Relaxed structures: Amm2 KNbO3(010) on R3m BaTiO3(11-20)

1 cell of KNbO3(010) on 1 of BaTiO3(11-20), with [100] along [1-10-1]; the film is strained by +0.9% and −0.7% in the plane and +0.5% along its normal. The learned potential PET-MAD placed the film on the substrate, for up to three pairs of terminations. DFT then relaxed up to 6 Å on each side of the interface, with the rest of the substrate held and the rest of the film rigid, and the same atoms of each slab alone.

The interface (7 Ba, 7 K, 7 Nb, 42 O and 7 Ti atoms), relaxed in r2SCAN+rVV10:
70
Lattice="4.0016 0 0 0.0153 5.6645 0 0 0 53.76" pbc="T T F"
O 1.975 4.232 7.215
Ba 3.998 5.642 8.247
O 3.96 2.667 8.391
Ti 2.004 3.031 8.47
O 1.957 1.244 9.731
O 1.97 4.158 9.882
Ti 2.058 0.079 11.189
Ba 4.006 2.823 11.245
O 3.941 5.612 11.193
O 1.961 1.338 12.61
O 1.969 4.17 12.645
O 3.941 2.771 14.041
Ti 2.047 2.886 14.041
Ba 4.014 5.661 14.041
O 1.969 4.17 15.437
O 1.961 1.338 15.472
Ti 2.039 0.054 16.868
Ba 4.007 2.829 16.868
O 3.949 5.604 16.868
O 1.961 1.338 18.264
O 1.969 4.17 18.299
O 3.941 2.771 19.695
Ti 2.047 2.886 19.695
Ba 4.014 5.661 19.695
O 1.961 1.331 21.128
O 1.968 4.16 21.088
Ti 2.045 0.061 22.519
Ba 4.008 2.829 22.527
O 3.942 5.602 22.519
O 1.958 1.326 23.915
O 1.965 4.162 23.964
O 3.918 2.77 25.342
Ba 0.017 5.659 25.319
Ti 2.079 2.902 25.371
O 1.968 4.196 26.741
O 1.958 1.315 26.776
Nb 2.027 0.039 28.195
K 0.01 2.82 28.153
O 3.97 5.585 28.175
O 1.957 1.308 29.611
O 1.967 4.147 29.602
O 3.958 2.733 31.016
Nb 2.061 2.881 31.014
K 4.013 5.643 31.03
O 1.972 4.133 32.425
O 1.965 1.314 32.459
Nb 1.969 0.059 33.859
K 3.977 2.789 33.859
O 3.985 5.514 33.857
O 1.972 1.258 35.285
O 1.979 4.096 35.292
O 3.977 2.682 36.713
Nb 1.976 2.891 36.715
K 3.984 5.621 36.715
O 1.971 1.264 38.148
O 1.98 4.09 38.141
Nb 1.969 0.059 39.571
K 3.977 2.789 39.571
O 3.985 5.514 39.569
O 1.972 1.258 40.997
O 1.979 4.096 41.004
O 3.965 2.685 42.4
Nb 2.084 2.867 42.426
K 4.007 5.588 42.377
O 1.96 1.203 43.724
O 1.975 3.936 43.955
Nb 1.965 0.073 45.16
O 3.979 5.367 45.249
K 3.981 2.717 45.595
O 1.97 1.198 46.522

The strained slab of Amm2 KNbO3(010) alone (7 K, 7 Nb and 21 O atoms), relaxed in r2SCAN+rVV10:
35
Lattice="4.0016 0 0 0.0153 5.6645 0 0 0 33.6" pbc="T T F"
O 1.973 1.201 7.002
K 3.971 2.728 7.9
O 3.991 5.374 8.274
Nb 1.972 0.083 8.37
O 1.986 3.915 9.509
O 1.982 1.2 9.817
O 3.991 2.722 11.107
Nb 1.885 2.89 11.073
K 3.965 5.628 11.148
O 1.984 4.192 12.435
O 1.976 1.349 12.563
Nb 1.968 0.079 13.937
K 3.976 2.809 13.937
O 3.984 5.534 13.935
O 1.971 1.278 15.363
O 1.978 4.116 15.37
O 3.976 2.702 16.791
Nb 1.976 2.911 16.793
K 3.983 5.641 16.793
O 1.97 1.284 18.226
O 1.979 4.11 18.219
Nb 1.968 0.079 19.649
K 3.976 2.809 19.649
O 3.984 5.534 19.647
O 1.971 1.278 21.075
O 1.978 4.116 21.082
O 3.964 2.705 22.478
Nb 2.083 2.887 22.505
K 4.006 5.608 22.455
O 1.959 1.223 23.802
O 1.974 3.956 24.033
Nb 1.964 0.093 25.238
O 3.978 5.387 25.327
K 3.98 2.737 25.674
O 1.969 1.218 26.601
